Relaxed structures from a DFT study of a regular C-C bond near the interface of SiO2 on the polar faces of 4H-SiC (model 4)

They can include metastable forms and reference structures, such as a clean host or a free molecule. Learned potentials proposed many of the starting structures, and made any amorphous part.

A periodic cell (C184H16O124Si236, charge -2), relaxed in HSE06:
560
Lattice="10.6704 11.089 0 -11.524 11.089 0 -0.2095 -0.4619 25.8273" pbc="T T T"
C -0.883 9.212 0.564
C -1.309 20.299 0.566
C 0.761 3.328 0.729
C -2.214 4.121 0.661
C -3.922 9.958 0.691
C 7.175 9.959 0.679
C -9.879 11.48 0.733
C 1.217 11.481 0.73
C -1.788 12.212 0.733
C 9.311 12.211 0.734
C -4.819 13.006 0.698
C 6.283 13.005 0.703
C 0.333 14.419 0.725
C -2.643 15.212 0.659
C 2.945 5.532 0.796
C -0.041 6.281 0.777
C -3.051 7.03 0.807
C -6.027 7.735 0.846
C 5.07 7.734 0.844
C -8.912 8.562 0.778
C 2.185 8.561 0.776
C -6.917 10.663 0.764
C 4.18 10.664 0.76
C -7.756 13.661 0.848
C 3.342 13.662 0.847
C -5.604 15.802 0.821
C 5.495 15.801 0.82
C 2.518 16.621 0.795
C -0.469 17.37 0.779
C -3.477 18.118 0.807
Si 1.681 6.789 1.326
Si -1.328 7.52 1.326
Si 0.804 9.744 1.326
Si -2.179 10.457 1.272
Si 8.918 10.455 1.268
Si -5.208 11.239 1.274
Si 5.891 11.237 1.27
Si -3.078 13.462 1.311
Si 8.023 13.461 1.314
Si 1.254 17.879 1.327
Si -1.755 18.609 1.33
Si 0.378 20.833 1.331
Si 0.35 1.607 1.365
Si 2.478 3.816 1.376
Si -0.504 4.57 1.358
Si -3.471 5.303 1.392
Si 4.644 6.003 1.382
Si -4.327 8.237 1.404
Si 6.771 8.238 1.398
Si -8.176 11.929 1.399
Si 2.922 11.929 1.395
Si -0.079 12.697 1.362
Si 2.051 14.905 1.374
Si -0.933 15.66 1.358
Si -3.9 16.392 1.393
Si 4.218 17.092 1.38
Si -7.256 8.97 1.538
Si 3.841 8.969 1.535
Si -6.08 14.145 1.536
Si 5.018 14.145 1.535
C 0.365 1.598 3.248
C -0.493 4.558 3.246
C 1.664 6.791 3.232
C -1.331 7.525 3.228
C 0.796 9.725 3.224
C -2.184 10.461 3.19
C 8.913 10.459 3.189
C -5.172 11.217 3.205
C 5.926 11.216 3.203
C -0.063 12.688 3.245
C -3.054 13.439 3.22
C 8.045 13.438 3.221
C -0.922 15.647 3.247
C 1.237 17.88 3.234
C -1.758 18.614 3.231
C 0.369 20.814 3.228
C 2.491 3.812 3.268
C -3.472 5.293 3.274
C 4.658 6.016 3.277
C -4.32 8.256 3.28
C 6.778 8.257 3.277
C -8.168 11.935 3.281
C 2.929 11.934 3.278
C 2.063 14.901 3.267
C -3.899 16.383 3.277
C 4.23 17.105 3.276
C -7.286 8.986 3.366
C 3.811 8.986 3.363
C -6.046 14.148 3.364
C 5.052 14.148 3.363
Si 0.784 3.324 3.884
Si -2.192 4.061 3.885
Si 2.934 5.541 3.88
Si -0.051 6.291 3.86
Si -3.033 7.023 3.885
Si -6.01 7.741 3.929
Si 5.088 7.741 3.928
Si 2.077 8.499 3.896
Si -0.911 9.239 3.86
Si -3.893 9.985 3.86
Si 7.206 9.985 3.86
Si -6.866 10.727 3.911
Si 4.232 10.726 3.906
Si -9.88 11.451 3.883
Si 1.216 11.451 3.877
Si -1.774 12.193 3.851
Si 9.325 12.191 3.852
Si -4.743 12.921 3.901
Si 6.356 12.92 3.897
Si -7.764 13.662 3.928
Si 3.333 13.661 3.923
Si 0.355 14.414 3.882
Si -2.62 15.15 3.887
Si -5.598 15.886 3.928
Si 5.5 15.886 3.924
Si 2.506 16.631 3.878
Si -0.479 17.38 3.862
Si -3.46 18.113 3.888
Si 1.65 19.588 3.9
Si -1.339 20.328 3.865
C -0.055 6.283 5.744
C -0.911 9.243 5.745
C -1.771 12.192 5.744
C 9.328 12.189 5.745
C -0.484 17.373 5.749
C 0.788 3.319 5.76
C -2.19 4.054 5.764
C 2.933 5.542 5.758
C -3.039 7.017 5.764
C -6.02 7.752 5.793
C 5.079 7.754 5.792
C 2.074 8.503 5.769
C -3.893 9.984 5.75
C 7.204 9.984 5.753
C -6.871 10.724 5.785
C 4.228 10.724 5.78
C -9.875 11.454 5.764
C 1.22 11.455 5.758
C -4.742 12.925 5.781
C 6.357 12.924 5.779
C -7.747 13.666 5.792
C 3.35 13.666 5.789
C 0.359 14.41 5.76
C -2.617 15.143 5.768
C -5.596 15.887 5.794
C 5.501 15.887 5.79
C 2.505 16.631 5.758
C -3.466 18.108 5.769
C 1.646 19.591 5.774
C -1.338 20.333 5.751
Si 2.07 2.094 6.411
Si -0.914 2.822 6.404
Si 1.222 5.046 6.385
Si -1.759 5.781 6.392
Si -4.745 6.522 6.416
Si 3.361 7.266 6.399
Si 0.366 8.008 6.392
Si -2.616 8.747 6.388
Si -5.594 9.486 6.415
Si 5.504 9.486 6.414
Si -8.586 10.23 6.406
Si 2.511 10.23 6.397
Si -0.489 10.967 6.389
Si 10.612 10.968 6.397
Si -3.466 11.697 6.413
Si 7.633 11.697 6.414
Si -6.452 12.441 6.431
Si 4.648 12.44 6.42
Si 1.64 13.184 6.401
Si -1.343 13.911 6.407
Si -4.317 14.65 6.424
Si 6.782 14.651 6.416
Si -7.312 15.394 6.407
Si 3.785 15.396 6.397
Si 0.794 16.136 6.384
Si -2.189 16.869 6.397
Si -5.173 17.611 6.421
Si 2.933 18.355 6.402
Si -0.061 19.098 6.398
Si -3.043 19.838 6.395
C -0.052 -0.114 8.285
C 2.075 2.104 8.285
C -0.917 2.819 8.294
C -3.888 3.562 8.305
C 1.224 5.045 8.258
C -1.764 5.777 8.275
C -4.757 6.52 8.291
C 6.339 6.523 8.296
C -7.737 7.264 8.281
C 3.361 7.269 8.273
C 0.368 8.008 8.277
C -2.616 8.742 8.271
C 8.479 8.748 8.283
C -5.592 9.484 8.303
C 5.503 9.488 8.306
C -8.582 10.229 8.287
C 2.514 10.234 8.279
C -0.484 10.974 8.275
C -3.466 11.695 8.3
C 7.632 11.698 8.305
C -6.451 12.437 8.314
C 4.65 12.436 8.306
C 1.646 13.195 8.279
C -1.341 13.909 8.304
C -4.315 14.649 8.311
C -7.307 15.39 8.276
C 3.79 15.391 8.268
C 0.795 16.134 8.261
C -2.195 16.866 8.282
C -0.061 19.098 8.284
Si -1.338 1.098 8.949
Si 0.789 3.332 8.923
Si -2.177 4.058 8.939
Si -5.179 4.79 8.911
Si 2.935 5.531 8.889
Si -0.052 6.267 8.892
Si -3.049 7.012 8.891
Si -6.033 7.762 8.923
Si 5.06 7.762 8.927
Si -9.013 8.503 8.904
Si 2.086 8.503 8.894
Si -0.913 9.251 8.895
Si -3.881 9.973 8.935
Si 7.212 9.979 8.944
Si 4.217 10.711 8.941
Si -9.858 11.475 8.914
Si 1.229 11.472 8.893
Si -1.772 12.184 8.949
Si 6.356 12.931 8.945
Si -7.74 13.674 8.933
Si 3.36 13.672 8.897
Si 0.363 14.424 8.922
Si -5.608 15.879 8.923
Si 2.507 16.617 8.883
Si -0.485 17.359 8.892
Si -3.481 18.103 8.9
Si -1.338 20.345 8.906
Si -6.877 10.71 8.951
Si -4.743 12.925 8.956
Si -2.611 15.144 8.951
C 2.938 5.529 10.731
C 2.509 16.601 10.742
C -1.344 1.092 10.849
C 0.774 3.338 10.788
C -2.179 4.065 10.833
C -5.19 4.782 10.786
C -0.051 6.27 10.755
C -3.057 7.007 10.752
C -6.036 7.758 10.807
C 5.057 7.768 10.812
C -9.012 8.496 10.774
C 2.084 8.509 10.758
C -0.906 9.258 10.764
C -3.872 9.966 10.819
C 7.214 9.981 10.839
C -6.873 10.698 10.838
C 4.216 10.708 10.841
C -9.843 11.488 10.777
C 1.236 11.49 10.755
C -1.777 12.179 10.846
C -4.743 12.921 10.832
C 6.356 12.932 10.835
C -7.745 13.68 10.794
C 3.364 13.667 10.761
C 0.361 14.433 10.811
C -2.606 15.147 10.848
C -5.612 15.875 10.792
C -0.481 17.357 10.756
C -3.485 18.103 10.761
C -1.33 20.351 10.778
Si -1.332 7.514 11.321
Si 1.237 17.84 11.35
Si -1.761 18.606 11.327
Si 0.382 1.62 11.42
Si -3.488 5.284 11.41
Si -6.473 6.024 11.389
Si 4.615 6.021 11.397
Si 1.669 6.761 11.352
Si -4.316 8.247 11.424
Si 6.774 8.251 11.431
Si -10.274 9.77 11.374
Si 0.814 9.763 11.352
Si 2.941 11.972 11.427
Si -0.064 12.699 11.413
Si 5.044 14.147 11.438
Si 2.093 14.877 11.41
Si -3.919 16.373 11.424
Si -2.606 2.348 11.49
Si 2.483 3.823 11.474
Si -0.468 4.584 11.51
Si -7.328 8.974 11.493
Si 3.759 8.978 11.483
Si -2.178 10.443 11.516
Si 8.921 10.449 11.522
Si -5.154 11.189 11.476
Si 5.929 11.208 11.477
Si -8.123 11.98 11.474
Si -3.053 13.422 11.528
Si -6.057 14.143 11.461
Si -0.907 15.672 11.503
C -1.359 7.533 13.131
C -1.767 18.609 13.139
C 2.342 3.94 13.24
C 1.671 6.81 13.177
C -10.223 9.834 13.214
C 0.844 9.845 13.188
C 1.269 17.78 13.184
C 0.367 1.638 13.271
C -3.556 5.272 13.287
C -6.499 6.011 13.255
C 4.578 6.04 13.258
C -4.312 8.222 13.31
C 6.781 8.245 13.317
C -5.123 11.131 13.343
C 2.985 12.133 13.34
C -0.069 12.711 13.266
C -6.097 14.093 13.321
C 2.211 14.751 13.307
C -3.965 16.364 13.3
C -2.631 2.361 13.409
C -7.342 8.925 13.446
C 5.929 11.211 13.373
C -8.005 12.017 13.37
C -3.057 13.413 13.434
C 4.881 14.094 13.352
C -0.534 4.65 13.498
C 3.734 8.994 13.451
C -2.158 10.411 13.533
C 8.929 10.415 13.537
C -0.88 15.703 13.498
Si 2.861 5.514 13.838
Si -2.997 7.006 13.803
C 3.354 13.664 13.764
Si -3.421 18.096 13.81
Si 0.817 3.369 13.938
Si -5.291 4.767 13.879
Si -0.006 6.511 13.911
Si -6.006 7.688 13.91
Si 5.08 7.703 13.915
Si 1.884 8.478 13.921
Si -0.747 9.126 13.918
Si 1.248 11.533 13.854
Si -9.777 11.575 13.874
Si -5.745 15.836 13.874
Si 2.502 16.546 13.856
Si -0.425 17.57 13.922
Si 1.496 19.519 13.909
Si -1.15 20.206 13.927
Si -1.292 1.112 13.988
Si -2.261 4.129 14.011
Si -3.931 9.912 14.046
Si -6.844 10.714 13.983
Si 4.194 10.761 13.958
Si -1.749 12.204 13.995
Si 6.311 12.947 13.993
Si 0.427 14.381 13.952
Si -2.683 15.168 14.013
Si 7.145 9.935 14.052
Si -4.927 12.871 14.067
C -7.029 13.063 14.1
H -7.536 13.543 14.931
H 3.335 13.679 14.855
C 0.367 8.054 15.139
C -0.029 19.101 15.131
O -2.662 6.963 15.416
O -3.078 18.074 15.422
O -5.455 4.883 15.511
O 2.788 5.554 15.489
O -5.726 7.486 15.531
O 5.366 7.507 15.534
O -9.982 11.62 15.519
O 1.106 11.558 15.506
O -5.895 15.981 15.509
O 2.38 16.511 15.492
O -1.034 1.187 15.623
O 0.794 3.089 15.599
O -2.526 4.34 15.644
O -6.831 10.474 15.617
O 4.25 10.682 15.605
O -1.443 12.271 15.63
O 6.484 13.001 15.629
O 0.454 14.116 15.599
O -2.904 15.446 15.642
O -4.28 9.824 15.689
O 6.759 9.862 15.682
O -4.481 12.985 15.665
Si 0.466 1.591 16.144
H 0.343 8.114 16.219
Si 0.055 12.628 16.155
H -0.023 19.166 16.212
Si -2.652 5.737 16.473
Si -5.494 6.192 16.484
Si 5.595 6.199 16.476
Si -3.074 16.837 16.469
Si -5.609 10.133 16.606
Si 5.442 10.207 16.597
Si 2.897 5.511 17.08
Si 2.465 16.572 17.095
Si -4.789 12.884 17.228
Si 6.287 12.924 17.221
O -4.064 6.015 17.28
O -4.491 17.111 17.266
O -1.328 5.74 17.394
O -1.759 16.849 17.41
O -6.8 6.248 17.452
O 4.305 6.272 17.465
O 1.015 17.175 17.526
O 1.443 6.087 17.56
O -5.287 11.397 17.552
O 5.823 11.433 17.571
O -5.981 13.909 17.581
O 5.084 13.935 17.576
O 0.544 1.489 17.743
O 4.846 9.201 17.75
O 0.157 12.547 17.75
O 3.219 4.109 17.838
O -6.159 9.143 17.805
O 2.762 15.19 17.892
Si -0.035 6.206 18.218
O 7.57 13.111 18.211
Si -0.454 17.306 18.216
O -3.525 13.045 18.252
O -0.365 7.763 18.563
Si -7.047 14.519 18.609
Si 4.036 14.517 18.642
O -0.757 18.866 18.558
O -0.599 10.389 19.127
O -1.018 21.481 19.121
Si 0.236 0.889 19.195
Si -0.182 11.969 19.209
Si -6.509 9.638 19.316
Si 4.567 9.61 19.301
O -7.6 10.835 19.428
O 3.509 10.822 19.483
O -7.783 13.401 19.475
O 3.325 13.377 19.493
O -0.377 16.356 19.549
O 0.015 5.257 19.555
Si -0.034 8.953 19.599
O -6.122 15.399 19.645
Si -0.442 20.054 19.603
O 1.566 8.999 19.75
O 4.964 15.397 19.665
O -0.998 1.76 19.808
O -9.515 9.021 19.77
O -1.397 12.867 19.808
Si -3.019 13.043 19.793
Si 8.057 13.047 19.767
O 5.947 9.959 20.013
O -5.175 10.071 20.066
O -9.939 12.044 20.096
O 1.162 12.028 20.117
O 2.234 6.459 20.248
O -7.069 8.398 20.212
O 4.006 8.356 20.17
Si -8.32 12.075 20.163
Si 2.777 12.063 20.198
O 1.832 17.576 20.244
O -3.187 3.364 20.384
O -3.598 14.459 20.383
Si -8.566 8.041 20.631
Si 2.511 8.015 20.612
O 7.496 11.842 20.717
Si 1.051 5.462 20.756
O -3.526 11.852 20.791
Si -5.081 14.983 20.823
Si 6.009 14.981 20.843
Si 0.658 16.568 20.751
O -2.886 9.255 20.95
O 8.248 9.284 20.955
O -0.546 8.507 21.072
Si 7.047 10.337 21.086
Si -4.037 10.36 21.123
O -0.958 19.589 21.07
O 1.752 4.157 21.414
O 1.37 15.264 21.403
O -5.718 13.706 21.579
O 5.368 13.708 21.598
O -2.518 6.75 21.746
O -7.872 12.185 21.734
O -2.944 17.849 21.739
Si -1.953 8.264 21.801
O 3.215 12.189 21.767
O -4.969 16.238 21.841
Si -2.366 19.359 21.802
O -4.547 5.147 21.856
O 0.365 6.195 22.029
O -0.036 17.284 22.027
O -8.954 8.219 22.211
O 2.134 8.211 22.194
Si -6.955 13.272 22.495
Si 4.139 13.271 22.523
O -4.538 10.077 22.644
O 6.535 10.066 22.608
Si -4.039 17.194 22.741
Si -3.614 6.104 22.752
Si 2.42 4.37 22.891
O -7.747 14.623 22.907
O 3.347 14.616 22.949
Si 2 15.468 22.899
Si 1.371 7.029 23.015
Si 0.957 18.12 23.025
O 2.579 5.948 23.295
O 2.17 17.044 23.307
O -4.468 7.375 23.379
O 6.63 7.376 23.371
O -1.9 8.576 23.405
O -2.32 19.661 23.407
Si 6.239 8.941 23.741
Si -4.853 8.94 23.756
O -2.879 5.169 23.897
O -6.333 12.672 23.877
O 4.773 12.661 23.892
O -3.306 16.259 23.889
O -6.458 9.033 23.979
O 4.635 9.03 23.973
O 0.97 1.422 24.137
O -0.974 3.272 24.114
O 1.49 3.9 24.098
O -0.02 10.068 24.096
O 0.56 12.521 24.134
O -3.878 13.641 24.072
O 7.23 13.637 24.075
O -1.411 14.347 24.113
O 1.035 15.01 24.084
O -0.436 21.145 24.097
O 0.334 7.479 24.174
O -8.554 10.747 24.172
O 2.54 10.742 24.169
O -0.091 18.557 24.18
Si -0.722 8.686 24.523
Si -1.143 19.768 24.527
Si -2.448 3.735 24.597
Si -2.881 14.825 24.593
Si 0.47 2.844 24.712
Si -10.052 11.093 24.708
Si 1.044 11.096 24.705
Si 0.038 13.937 24.708
Si -7.633 9.626 24.905
Si 3.463 9.623 24.902
Si -5.266 13.376 24.874
Si 5.843 13.373 24.88
O -4.062 9.433 25.08
O 7.029 9.445 25.065
O -8.647 8.336 25.235
O 2.452 8.332 25.233
O -5.786 14.931 25.247
O 5.32 14.928 25.247
H 2.768 5.078 25.533
H -0.251 5.807 25.51
H -3.302 6.564 25.545
H -1.988 11.761 25.462
H 9.112 11.763 25.463
H 2.339 16.169 25.533
H -0.679 16.897 25.513
H -3.724 17.649 25.545
H -6.297 7.284 25.582
H 4.8 7.282 25.58
H -7.898 13.207 25.583
H 3.201 13.211 25.582
